Relaxed structures: Immm Na2PtO2(001) on P21/m TiS3(001)

6 cells of Na2PtO2(001) on 5 of TiS3(001), with [100] along [1-10]; the film is strained by +3.8% and −4.2% in the plane and +1.0% along its normal. The learned potential PET-MAD placed the film on the substrate, for up to three pairs of terminations. DFT then relaxed up to 6 Å on each side of the interface, with the rest of the substrate held and the rest of the film rigid, and the same atoms of each slab alone.

The interface (48 Na, 48 O, 24 Pt, 90 S and 30 Ti atoms), relaxed in r2SCAN+rVV10:
240
Lattice="3.4028 4.9879 0 -10.2085 9.9758 0 0 0 57.6" pbc="T T F"
S 0.845 1.92 7.197
S -2.547 4.876 7.193
S 0.856 4.876 7.193
S -5.961 6.908 7.197
S -2.558 6.908 7.197
S 0.845 6.908 7.197
S -9.353 9.864 7.193
S -5.95 9.864 7.193
S -2.547 9.864 7.193
S -5.961 11.896 7.197
Ti -0.851 0.904 8.693
Ti -4.253 5.892 8.693
Ti -0.851 5.892 8.693
Ti -7.656 10.88 8.693
Ti -4.253 10.88 8.693
S -0.85 3.399 9.594
S -7.656 8.387 9.594
S -4.253 8.387 9.594
S -0.85 8.387 9.594
S -7.656 13.374 9.594
S -5.954 5.888 10.457
S -2.551 5.888 10.457
S 0.852 5.888 10.457
S -9.357 10.876 10.457
S -5.954 10.876 10.457
Ti -2.552 3.394 11.353
Ti 0.851 3.394 11.353
Ti -5.955 8.382 11.353
Ti -2.552 8.382 11.353
Ti -5.955 13.37 11.353
S -0.851 2.369 12.842
S -4.254 7.357 12.842
S -0.851 7.357 12.842
S -7.656 12.345 12.842
S -4.253 12.345 12.842
S -4.254 4.398 12.869
S -0.851 4.398 12.869
S 2.552 4.398 12.869
S -7.656 9.386 12.869
S -4.254 9.386 12.869
S -2.552 3.06 15.931
S 0.851 3.06 15.931
S -5.955 6.018 15.903
S -2.552 6.018 15.903
S 0.851 6.018 15.903
S -5.955 8.047 15.931
S -2.552 8.047 15.931
S -9.358 11.006 15.903
S -5.955 11.006 15.903
S -5.955 13.035 15.931
Ti -0.851 2.034 17.419
Ti -4.253 7.022 17.419
Ti -0.851 7.022 17.419
Ti -7.656 12.01 17.419
Ti -4.254 12.01 17.419
S -4.253 4.531 18.317
S -0.851 4.532 18.317
S 2.552 4.531 18.317
S -7.656 9.519 18.317
S -4.254 9.519 18.317
S 0.851 2.034 19.192
S -5.955 7.022 19.192
S -2.552 7.022 19.192
S 0.851 7.022 19.192
S -5.955 12.009 19.192
Ti -2.552 4.531 20.09
Ti 0.851 4.531 20.09
Ti -9.358 9.519 20.09
Ti -5.955 9.519 20.09
Ti -2.552 9.519 20.09
S -0.851 3.506 21.579
S -4.254 5.535 21.606
S -0.851 5.535 21.606
S 2.552 5.535 21.606
S -7.656 8.494 21.579
S -4.253 8.494 21.579
S -0.851 8.494 21.579
S -7.656 10.523 21.606
S -4.254 10.523 21.606
S -7.656 13.481 21.579
S 0.851 2.167 24.64
S -5.955 7.155 24.64
S -2.552 7.155 24.64
S 0.851 7.155 24.64
S -5.955 12.143 24.64
S -2.552 4.196 24.667
S 0.851 4.196 24.667
S -9.358 9.184 24.667
S -5.955 9.184 24.667
S -2.552 9.184 24.667
Ti -0.851 3.171 26.156
Ti -7.656 8.159 26.156
Ti -4.254 8.159 26.156
Ti -0.851 8.159 26.156
Ti -7.656 13.147 26.156
S -4.259 5.657 27.047
S -7.653 10.659 27.045
S -0.846 5.676 27.05
S 2.549 5.658 27.052
S -4.252 10.654 27.065
S -2.554 3.168 27.933
S 0.852 3.171 27.931
S -5.955 8.156 27.932
S -2.549 8.159 27.935
S -5.956 13.144 27.934
Ti -2.556 5.671 28.797
Ti 0.851 5.67 28.806
Ti -9.352 10.641 28.798
Ti -2.543 10.629 28.812
Ti -5.966 10.672 28.808
S -0.848 1.703 30.308
S -0.841 4.631 30.282
S -4.272 6.7 30.272
S -7.637 9.621 30.286
S 2.57 4.642 30.372
S -4.204 4.664 30.386
S -0.882 6.677 30.381
S -4.268 9.621 30.362
S -7.697 11.657 30.353
S -4.247 11.677 30.369
Na -6.055 8.12 32.586
Na 0.231 0.617 32.933
Na 1.848 3.176 32.851
Na -2.183 5.604 32.852
Na -0.402 8.047 32.914
Na -4.365 10.618 33.099
O -1.832 1.801 33.356
O -0.17 4.329 33.355
O -4.155 6.834 33.356
O -8.043 9.279 33.358
O -2.4 9.291 33.359
O -6.4 11.815 33.359
Pt -1.02 3.079 34.672
Pt -4.986 5.574 34.675
Pt 0.681 5.573 34.675
Pt -3.29 8.072 34.676
Pt -7.252 10.569 34.675
Pt -5.55 13.061 34.677
O -1.872 1.835 36.043
O -0.204 4.347 36.041
O -4.166 6.841 36.041
O -8.111 9.327 36.043
O -2.438 9.317 36.047
O -6.438 11.839 36.046
Na 0.105 0.588 36.303
Na 1.79 3.092 36.292
Na -2.179 5.586 36.294
Na -6.14 8.076 36.266
Na -0.46 8.069 36.299
Na -4.439 10.568 36.324
Na -1.036 3.09 37.755
Na -5.004 5.586 37.756
Na 0.665 5.582 37.755
Na -3.303 8.077 37.756
Na -7.272 10.576 37.756
Na -5.569 13.072 37.756
O 0.948 1.842 38.039
O -3.021 4.335 38.039
O 2.649 4.335 38.039
O -6.99 6.831 38.039
O -1.32 6.828 38.039
O -5.291 9.321 38.039
Pt 0.096 0.595 39.401
Pt 1.797 3.089 39.401
Pt -2.173 5.583 39.401
Pt -6.143 8.077 39.401
Pt -0.471 8.077 39.401
Pt -4.441 10.571 39.401
O 0.944 1.843 40.772
O -3.026 4.337 40.772
O 2.645 4.337 40.772
O -1.325 6.831 40.772
O -5.295 9.325 40.772
O -3.593 11.819 40.772
Na -1.041 3.091 41.052
Na -5.011 5.584 41.052
Na 0.661 5.585 41.052
Na -3.309 8.079 41.052
Na -7.279 10.572 41.052
Na -5.578 13.066 41.052
Na 0.094 0.596 42.472
Na 1.795 3.09 42.472
Na -2.175 5.584 42.472
Na -6.145 8.078 42.472
Na -0.473 8.078 42.472
Na -4.443 10.572 42.472
O -0.191 4.337 42.752
O -4.161 6.831 42.752
O 1.511 6.831 42.752
O -8.131 9.325 42.752
O -2.459 9.325 42.752
O -6.429 11.819 42.752
Pt -1.038 3.089 44.122
Pt -5.008 5.583 44.122
Pt 0.663 5.583 44.122
Pt -3.307 8.077 44.122
Pt -7.277 10.571 44.122
Pt -5.576 13.065 44.122
O -0.19 4.337 45.493
O -4.16 6.831 45.493
O 1.511 6.831 45.493
O -8.13 9.325 45.493
O -2.459 9.325 45.493
O -6.429 11.819 45.493
Na 0.096 0.599 45.812
Na 1.797 3.093 45.812
Na -2.173 5.587 45.812
Na -6.143 8.081 45.812
Na -0.471 8.081 45.812
Na -4.441 10.575 45.812
Na -1.043 3.09 47.201
Na -5.013 5.583 47.201
Na 0.658 5.583 47.201
Na -3.312 8.078 47.201
Na -7.282 10.571 47.201
Na -5.58 13.065 47.201
O 0.944 1.848 47.549
O -3.026 4.342 47.549
O 2.645 4.342 47.549
O -1.325 6.836 47.549
O -5.295 9.33 47.549
O -3.594 11.824 47.549
Pt 0.104 0.595 48.935
Pt 1.806 3.088 48.935
Pt -2.164 5.582 48.935
Pt -6.134 8.076 48.935
Pt -0.463 8.076 48.935
Pt -4.433 10.57 48.935
O 0.957 1.839 50.286
O -3.013 4.333 50.286
O 2.659 4.333 50.286
O -6.983 6.827 50.286
O -1.311 6.827 50.286
O -5.281 9.321 50.286
Na -1.034 3.076 50.412
Na -5.004 5.57 50.412
Na 0.667 5.57 50.412
Na -3.303 8.064 50.412
Na -7.273 10.558 50.412
Na -5.571 13.052 50.412

The strained slab of Immm Na2PtO2(001) alone (48 Na, 48 O and 24 Pt atoms), relaxed in r2SCAN+rVV10:
120
Lattice="3.4028 4.9879 0 -10.2085 9.9758 0 0 0 30.72" pbc="T T F"
Na 0.093 0.577 6.741
Na 1.793 3.072 6.739
Na -2.175 5.568 6.741
Na -6.146 8.06 6.739
Na -0.472 8.061 6.74
Na -4.445 10.554 6.741
O -0.187 4.326 6.846
O -4.155 6.822 6.846
O 1.517 6.819 6.846
O -8.125 9.314 6.846
O -2.452 9.316 6.846
O -6.425 11.808 6.846
Pt -1.038 3.08 8.201
Pt -5.006 5.576 8.201
Pt 0.664 5.574 8.201
Pt -3.305 8.07 8.201
Pt -7.276 10.562 8.201
Pt -5.574 13.056 8.201
O -0.188 4.327 9.584
O -4.156 6.823 9.584
O 1.515 6.82 9.584
O -8.127 9.315 9.584
O -2.454 9.317 9.584
O -6.426 11.81 9.584
Na 0.098 0.588 9.923
Na 1.799 3.082 9.922
Na -2.172 5.576 9.923
Na -6.141 8.07 9.922
Na -0.469 8.069 9.922
Na -4.439 10.564 9.923
Na -1.038 3.08 11.317
Na -5.006 5.577 11.317
Na 0.663 5.574 11.317
Na -3.305 8.071 11.317
Na -7.276 10.563 11.317
Na -5.575 13.057 11.317
O 0.949 1.834 11.632
O -3.021 4.328 11.632
O 2.65 4.328 11.632
O -1.32 6.822 11.632
O -5.29 9.316 11.632
O -3.588 11.81 11.632
Pt 0.097 0.588 12.997
Pt 1.798 3.082 12.997
Pt -2.172 5.576 12.997
Pt -6.142 8.07 12.997
Pt -0.47 8.07 12.997
Pt -4.44 10.564 12.997
O 0.945 1.836 14.369
O -3.025 4.33 14.369
O 2.646 4.33 14.369
O -1.324 6.824 14.369
O -5.294 9.318 14.369
O -3.592 11.812 14.369
Na -1.04 3.084 14.648
Na -5.01 5.577 14.648
Na 0.661 5.577 14.648
Na -3.309 8.072 14.648
Na -7.279 10.565 14.648
Na -5.577 13.059 14.648
Na 0.095 0.589 16.069
Na 1.796 3.083 16.069
Na -2.174 5.577 16.069
Na -6.144 8.071 16.069
Na -0.472 8.071 16.069
Na -4.442 10.565 16.069
O -0.19 4.33 16.348
O -4.16 6.824 16.348
O 1.512 6.824 16.348
O -8.13 9.318 16.348
O -2.458 9.318 16.348
O -6.428 11.812 16.348
Pt -1.038 3.082 17.718
Pt -5.008 5.576 17.718
Pt 0.664 5.576 17.718
Pt -3.306 8.07 17.718
Pt -7.276 10.564 17.718
Pt -5.575 13.058 17.718
O -0.19 4.33 19.09
O -4.16 6.824 19.09
O 1.512 6.824 19.09
O -8.13 9.318 19.09
O -2.458 9.318 19.09
O -6.428 11.812 19.09
Na 0.097 0.592 19.408
Na 1.798 3.086 19.408
Na -2.172 5.58 19.408
Na -6.142 8.074 19.408
Na -0.471 8.074 19.408
Na -4.441 10.568 19.408
Na -1.042 3.083 20.798
Na -5.013 5.577 20.798
Na 0.659 5.577 20.798
Na -3.311 8.07 20.798
Na -7.281 10.564 20.798
Na -5.58 13.058 20.798
O 0.944 1.841 21.145
O -3.026 4.335 21.145
O 2.646 4.335 21.145
O -1.324 6.829 21.145
O -5.294 9.323 21.145
O -3.593 11.817 21.145
Pt 0.105 0.588 22.531
Pt 1.806 3.082 22.531
Pt -2.164 5.575 22.531
Pt -6.134 8.069 22.531
Pt -0.462 8.069 22.531
Pt -4.432 10.563 22.531
O 0.958 1.832 23.883
O -3.012 4.326 23.883
O 2.66 4.326 23.883
O -1.31 6.82 23.883
O -5.28 9.314 23.883
O -3.579 11.808 23.883
Na -1.033 3.069 24.009
Na -5.003 5.563 24.009
Na 0.668 5.563 24.009
Na -3.302 8.057 24.009
Na -7.272 10.551 24.009
Na -5.571 13.045 24.009
